Relaxed structures: Pnma CaTiO3(001) on Fd-3m La2Zr2O7(110)

2 cells of CaTiO3(001) on 1 of La2Zr2O7(110), with [010] along [1-10]; the film is strained by +0.1% and −1.0% in the plane and +0.4% along its normal. The learned potential PET-MAD placed the film on the substrate, for up to three pairs of terminations. DFT then relaxed up to 6 Å on each side of the interface, with the rest of the substrate held and the rest of the film rigid, and the same atoms of each slab alone.

The interface (28 Ca, 20 La, 154 O, 28 Ti and 20 Zr atoms), relaxed in r2SCAN+rVV10:
250
Lattice="7.6252 0 0 0 10.7837 0 0 0 51.84" pbc="T T F"
O 1.7 8.136 6.599
O 5.925 8.134 6.605
La 3.809 9.623 6.827
Zr 0 9.255 6.925
O 1.493 0.008 7.152
O 6.132 0.007 7.151
O 3.814 0.68 8.473
La 1.927 6.744 8.605
La 5.697 6.744 8.599
O 3.81 8.34 8.638
O 0 2.134 8.693
O 3.813 5.228 8.682
Zr 1.81 1.202 8.768
Zr 5.815 1.199 8.767
O 0 5.549 8.751
O 0.003 8.571 8.758
O 2.254 2.711 10.144
O 5.368 2.712 10.14
O 1.597 10.747 10.29
O 6.027 10.748 10.292
La 7.624 4.053 10.445
Zr 3.811 4.118 10.451
La 3.812 9.314 10.68
Zr 0 9.361 10.671
O 1.597 8.108 10.932
O 6.028 8.105 10.928
O 2.242 5.39 10.954
O 5.381 5.387 10.96
O 3.813 0 12.49
La 1.906 1.348 12.49
La 5.719 1.348 12.49
O 0 2.696 12.49
O 3.813 3.158 12.49
O 0 5.854 12.49
Zr 1.906 6.74 12.49
Zr 5.719 6.74 12.49
O 3.813 7.626 12.49
O 0 10.322 12.49
O 2.233 5.392 14.069
O 5.392 5.392 14.069
O 1.579 8.088 14.069
O 6.046 8.088 14.069
La 0 4.044 14.396
Zr 3.813 4.044 14.396
Zr 0 9.436 14.396
La 3.813 9.436 14.396
O 1.579 0 14.723
O 6.046 0 14.723
O 2.233 2.696 14.723
O 5.392 2.696 14.723
O 3.813 0.462 16.303
Zr 1.906 1.348 16.303
Zr 5.719 1.348 16.303
O 0 2.234 16.303
O 3.813 4.93 16.303
O 0 5.392 16.303
La 1.906 6.74 16.303
La 5.719 6.74 16.303
O 3.813 8.088 16.303
O 0 8.55 16.303
O 1.579 0 17.882
O 6.046 0 17.882
O 2.233 2.696 17.882
O 5.392 2.696 17.882
La 0 4.044 18.209
Zr 3.813 4.044 18.209
Zr 0 9.436 18.209
La 3.813 9.436 18.209
O 2.233 5.392 18.536
O 5.392 5.392 18.536
O 1.579 8.088 18.536
O 6.046 8.088 18.536
O 3.813 0 20.115
La 1.906 1.348 20.115
La 5.719 1.348 20.115
O 0 2.696 20.115
O 3.813 3.158 20.115
O 0 5.854 20.115
Zr 1.906 6.74 20.115
Zr 5.719 6.74 20.115
O 3.813 7.626 20.115
O 0 10.322 20.115
O 1.529 8.223 21.511
O 2.283 5.452 21.691
O 5.391 5.466 21.735
O 6.041 8.12 21.705
La 3.75 9.216 21.929
Zr 7.611 9.391 22.012
La 0.05 4.144 22.08
Zr 3.815 4.129 22.097
O 5.936 0.04 22.226
O 1.656 0.028 22.3
O 2.191 2.785 22.321
O 5.456 2.784 22.293
Zr 5.798 1.354 23.718
Zr 1.822 1.362 23.764
O 7.621 2.229 23.965
O 3.853 5.051 23.977
O 0.045 5.457 23.966
La 5.709 6.617 23.996
O 3.774 8.142 24.028
O 0.094 8.313 23.952
O 3.822 1.197 24.351
La 2.015 6.446 24.516
O 6.168 10.549 24.907
O 1.439 10.682 25.076
Zr 0.015 9.372 25.645
La 3.841 9.887 25.71
O 1.746 8.234 26.48
O 5.964 8.264 26.504
O 2.005 5.434 27.017
O 5.753 5.455 27.131
O 2.416 0.121 27.425
O 5.36 0.131 27.378
O 0.069 3.549 27.775
Ca 0.038 6.737 27.794
O 0.062 9.649 27.858
Ca 3.888 6.581 28.054
Ca 0.069 1.177 28.219
Ti 1.878 4.061 28.207
Ti 5.868 4.067 28.227
Ti 1.968 9.357 28.239
Ti 5.756 9.358 28.219
O 3.872 3.794 28.308
Ca 3.888 1.487 28.417
O 3.871 8.878 28.359
O 1.805 2.249 29.305
O 5.954 2.233 29.311
O 1.586 7.653 29.319
O 6.156 7.654 29.325
O 1.672 4.946 29.749
O 6.068 4.92 29.802
O 1.767 10.271 29.915
O 5.967 10.277 29.904
O 3.874 6.446 30.396
O 3.873 1.042 30.62
Ti 1.973 1.171 30.903
Ti 5.787 1.171 30.903
Ca 0.072 3.672 30.914
Ca 3.878 4.091 30.939
Ti 1.957 6.628 30.862
Ti 5.79 6.618 30.864
Ca 0.049 9.038 30.858
Ca 3.878 9.456 30.917
O 0.064 1.263 31.242
O 0.064 6.62 31.326
O 2.249 2.74 32.016
O 5.498 2.74 32.018
O 2.285 8.112 32.003
O 5.466 8.113 32.005
O 2.287 5.414 32.42
O 5.459 5.42 32.438
O 2.244 0.055 32.511
O 5.505 0.051 32.513
O 0.064 3.975 33.173
O 0.064 9.367 33.173
Ca 3.87 1.381 33.544
Ca 3.87 6.773 33.544
Ca 0.065 0.972 33.62
Ti 1.969 3.873 33.582
Ti 5.782 3.873 33.581
Ca 0.065 6.364 33.62
Ti 1.969 9.265 33.582
Ti 5.782 9.264 33.581
O 3.873 3.773 33.988
O 3.873 9.165 33.988
O 1.666 2.314 34.714
O 6.08 2.305 34.708
O 1.666 7.706 34.714
O 6.08 7.697 34.708
O 1.671 5.01 35.142
O 6.081 5.002 35.147
O 1.671 10.402 35.142
O 6.081 10.393 35.147
O 3.873 1.081 35.868
O 3.873 6.473 35.868
Ca 0.067 3.669 36.239
Ca 0.067 9.061 36.239
Ti 1.969 1.178 36.276
Ti 5.781 1.177 36.275
Ca 3.872 4.077 36.313
Ti 1.969 6.57 36.276
Ti 5.781 6.569 36.275
Ca 3.872 9.469 36.313
O 0.064 1.276 36.683
O 0.064 6.668 36.683
O 2.266 2.738 37.407
O 5.481 2.745 37.402
O 2.266 8.13 37.407
O 5.481 8.136 37.402
O 2.266 0.04 37.834
O 5.476 0.047 37.84
O 2.266 5.432 37.834
O 5.476 5.439 37.84
O 0.064 3.975 38.559
O 0.064 9.367 38.559
Ca 3.87 1.381 38.931
Ca 3.87 6.773 38.931
Ca 0.065 0.972 39.006
Ti 1.969 3.873 38.968
Ti 5.782 3.873 38.968
Ca 0.065 6.364 39.006
Ti 1.969 9.265 38.968
Ti 5.782 9.264 38.968
O 3.873 3.773 39.375
O 3.873 9.165 39.375
O 1.666 2.314 40.1
O 6.08 2.305 40.094
O 1.666 7.706 40.1
O 6.08 7.697 40.094
O 1.661 5.012 40.529
O 6.086 5.005 40.532
O 1.661 10.404 40.529
O 6.086 10.397 40.532
O 3.874 1.072 41.275
O 3.874 6.464 41.275
Ca 0.065 3.653 41.625
Ca 0.065 9.045 41.625
Ti 1.969 1.111 41.687
Ti 5.787 1.109 41.686
Ca 3.875 4.064 41.654
Ti 1.969 6.503 41.687
Ti 5.787 6.501 41.686
Ca 3.875 9.456 41.654
O 0.061 1.323 42.062
O 0.061 6.715 42.062
O 2.219 2.837 42.701
O 5.529 2.836 42.699
O 2.219 8.229 42.701
O 5.529 8.228 42.699
O 2.171 0.102 43.244
O 5.578 0.1 43.245
O 2.171 5.494 43.244
O 5.578 5.492 43.245
Ca 0.063 0.999 44.344
Ti 2.019 3.607 44.329
Ti 5.731 3.607 44.327
O 0.063 4.04 44.31
Ca 0.063 6.391 44.344
Ti 2.019 8.999 44.329
Ti 5.731 8.999 44.327
O 0.063 9.432 44.31
Ca 3.876 1.031 44.548
Ca 3.876 6.423 44.548
O 3.875 4.062 44.786
O 3.875 9.454 44.786
O 1.908 2.118 45.258
O 5.844 2.119 45.257
O 1.908 7.509 45.258
O 5.844 7.511 45.257

The strained slab of Pnma CaTiO3(001) alone (28 Ca, 84 O and 28 Ti atoms), relaxed in r2SCAN+rVV10:
140
Lattice="7.6252 0 0 0 10.7837 0 0 0 32" pbc="T T F"
O 2.033 0.212 7.017
O 5.718 0.212 7.019
O 2.033 5.604 7.018
O 5.718 5.604 7.018
O 0.063 3.663 7.503
O 0.063 9.054 7.502
Ca 0.063 1.301 7.724
Ca 0.063 6.692 7.724
Ca 3.876 1.34 7.941
Ca 3.876 6.732 7.941
O 3.875 3.697 7.974
Ti 1.919 4.12 7.952
Ti 5.831 4.119 7.952
O 3.875 9.089 7.974
Ti 1.919 9.511 7.952
Ti 5.831 9.511 7.953
O 1.772 2.236 9.024
O 5.979 2.236 9.024
O 1.771 7.628 9.024
O 5.979 7.627 9.024
O 1.718 4.896 9.578
O 6.031 4.895 9.579
O 1.717 10.288 9.578
O 6.032 10.287 9.579
O 3.875 1.015 10.22
O 3.875 6.407 10.22
Ti 1.973 1.232 10.594
Ti 5.778 1.232 10.596
Ca 0.063 3.661 10.617
Ti 1.974 6.623 10.594
Ti 5.779 6.624 10.596
Ca 0.063 9.052 10.618
Ca 3.875 4.085 10.652
Ca 3.875 9.476 10.652
O 0.062 1.27 10.994
O 0.062 6.661 10.994
O 2.276 2.733 11.732
O 5.473 2.734 11.731
O 2.276 8.125 11.732
O 5.473 8.126 11.731
O 2.266 0.039 12.191
O 5.483 0.039 12.193
O 2.266 5.431 12.191
O 5.483 5.431 12.193
O 0.064 3.985 12.895
O 0.064 9.377 12.895
Ca 0.065 0.983 13.342
Ca 3.871 1.391 13.266
Ti 1.969 3.884 13.304
Ti 5.782 3.883 13.304
Ca 0.065 6.375 13.342
Ca 3.871 6.783 13.266
Ti 1.969 9.276 13.304
Ti 5.782 9.275 13.304
O 3.873 3.784 13.71
O 3.873 9.176 13.71
O 1.666 2.325 14.436
O 6.08 2.315 14.43
O 1.666 7.717 14.436
O 6.08 7.707 14.43
O 1.671 5.021 14.865
O 6.082 5.012 14.869
O 1.671 10.412 14.865
O 6.082 10.404 14.869
O 3.873 1.092 15.59
O 3.873 6.484 15.59
Ti 1.969 1.188 15.998
Ti 5.781 1.187 15.997
Ca 0.067 3.68 15.961
Ca 3.873 4.087 16.035
Ti 1.969 6.58 15.998
Ti 5.781 6.579 15.997
Ca 0.067 9.072 15.961
Ca 3.873 9.479 16.035
O 0.064 1.286 16.405
O 0.064 6.678 16.405
O 2.266 2.748 17.129
O 5.481 2.755 17.124
O 2.266 8.14 17.129
O 5.481 8.147 17.124
O 2.266 0.051 17.557
O 5.476 0.057 17.562
O 2.266 5.443 17.557
O 5.476 5.449 17.562
O 0.064 3.985 18.282
O 0.064 9.377 18.282
Ca 0.065 0.983 18.728
Ca 3.871 1.391 18.653
Ti 1.969 3.884 18.691
Ti 5.782 3.883 18.69
Ca 0.065 6.375 18.728
Ca 3.871 6.783 18.653
Ti 1.969 9.276 18.691
Ti 5.782 9.275 18.69
O 3.873 3.784 19.097
O 3.873 9.176 19.097
O 1.666 2.325 19.822
O 6.08 2.315 19.816
O 1.666 7.717 19.822
O 6.08 7.707 19.816
O 1.662 5.023 20.252
O 6.086 5.015 20.254
O 1.662 10.415 20.252
O 6.086 10.407 20.254
O 3.874 1.082 20.997
O 3.874 6.474 20.997
Ca 0.065 3.664 21.347
Ca 0.065 9.056 21.347
Ti 1.969 1.122 21.41
Ti 5.787 1.12 21.408
Ca 3.875 4.074 21.377
Ti 1.969 6.514 21.41
Ti 5.787 6.512 21.408
Ca 3.875 9.466 21.377
O 0.061 1.333 21.784
O 0.061 6.725 21.784
O 2.219 2.848 22.423
O 5.529 2.847 22.421
O 2.219 8.239 22.423
O 5.529 8.239 22.421
O 2.171 0.113 22.966
O 5.578 0.11 22.967
O 2.171 5.504 22.966
O 5.578 5.502 22.967
Ti 5.731 3.618 24.049
O 0.063 4.05 24.032
Ti 5.731 9.01 24.049
O 0.063 9.442 24.032
Ca 0.063 1.01 24.066
Ti 2.019 3.618 24.051
Ca 0.063 6.402 24.066
Ti 2.019 9.009 24.051
Ca 3.876 1.041 24.27
Ca 3.876 6.433 24.27
O 3.875 4.073 24.508
O 3.875 9.465 24.508
O 1.909 2.128 24.98
O 5.844 2.13 24.979
O 1.909 7.52 24.98
O 5.844 7.522 24.979
